Relaxed surfaces of Ta2InC (P63/mmc)

Miller indices refer to the conventional cell with roughly a = 3.1 Å, c = 14.4 Å. A slab's termination, or an adsorbate's site, needn't be the most stable one. Unless it was free, the lattice is the bulk crystal's, which may come from another functional.

A (0001) slab (2 C, 2 In and 4 Ta atoms), relaxed in RPBE with the first 4 atoms held:
8
Lattice="3.1856 0 0 -1.5928 2.7588 0 0 0 27.0535" pbc="T T F"
In 1.593 0.92 6.087
Ta 0 1.839 8.657
C 0 0 9.849
Ta 1.593 0.92 11.055
In 0 1.839 13.493
Ta 1.593 0.92 15.95
C 0 0 17.174
Ta 0 1.839 18.326

A (0001) slab with CO added as an adsorbate (9 C, 8 In, 1 O and 16 Ta atoms), relaxed in RPBE with the first 16 atoms held:
34
Lattice="6.3712 0 0 -3.1856 5.5176 0 0 0 27.0535" pbc="T T F"
In 1.593 0.92 6.087
In 4.778 0.92 6.087
In 0 3.678 6.087
In 3.186 3.678 6.087
Ta 0 1.839 8.657
Ta 3.186 1.839 8.657
Ta -1.593 4.598 8.657
Ta 1.593 4.598 8.657
C 0 0 9.849
C 3.186 0 9.849
C -1.593 2.759 9.849
C 1.593 2.759 9.849
Ta 1.593 0.92 11.055
Ta 4.778 0.92 11.055
Ta 0 3.678 11.055
Ta 3.186 3.678 11.055
In -0.001 1.839 13.506
In 3.182 1.844 13.493
In -1.588 4.601 13.505
In 1.595 4.592 13.493
Ta 4.763 0.911 15.93
Ta 3.186 3.678 15.941
Ta 1.604 0.941 15.964
Ta 0.024 3.678 15.964
C 6.351 0.002 17.136
C 4.77 2.74 17.136
C 3.189 0.002 17.206
C 1.6 2.763 17.167
Ta -1.618 4.583 18.265
Ta -0.1 1.781 18.406
Ta 3.2 1.835 18.392
Ta 1.597 4.613 18.392
C 4.947 1.017 19.724
O 3.883 0.403 20.18

A (0001) slab with CO added as an adsorbate (9 C, 8 In, 1 O and 16 Ta atoms), relaxed in RPBE with the first 16 atoms held:
34
Lattice="6.3712 0 0 -3.1856 5.5176 0 0 0 27.0535" pbc="T T F"
In 1.593 0.92 6.087
In 4.778 0.92 6.087
In 0 3.678 6.087
In 3.186 3.678 6.087
Ta 0 1.839 8.657
Ta 3.186 1.839 8.657
Ta -1.593 4.598 8.657
Ta 1.593 4.598 8.657
C 0 0 9.849
C 3.186 0 9.849
C -1.593 2.759 9.849
C 1.593 2.759 9.849
Ta 1.593 0.92 11.055
Ta 4.778 0.92 11.055
Ta 0 3.678 11.055
Ta 3.186 3.678 11.055
In 0.003 1.836 13.493
In 3.189 1.835 13.495
In -1.589 4.595 13.495
In 1.596 4.595 13.495
Ta 3.193 3.671 15.935
Ta 1.596 0.914 15.952
Ta 4.789 0.914 15.952
Ta 0.007 3.667 15.951
C -1.585 2.751 17.155
C 1.599 2.751 17.155
C -3.178 5.512 17.156
C 0.007 5.51 17.167
Ta 3.193 1.847 18.317
Ta -1.599 4.584 18.317
Ta 1.613 4.583 18.316
Ta 0.007 1.834 18.372
C 0.004 1.863 20.494
O 0.003 1.878 21.658
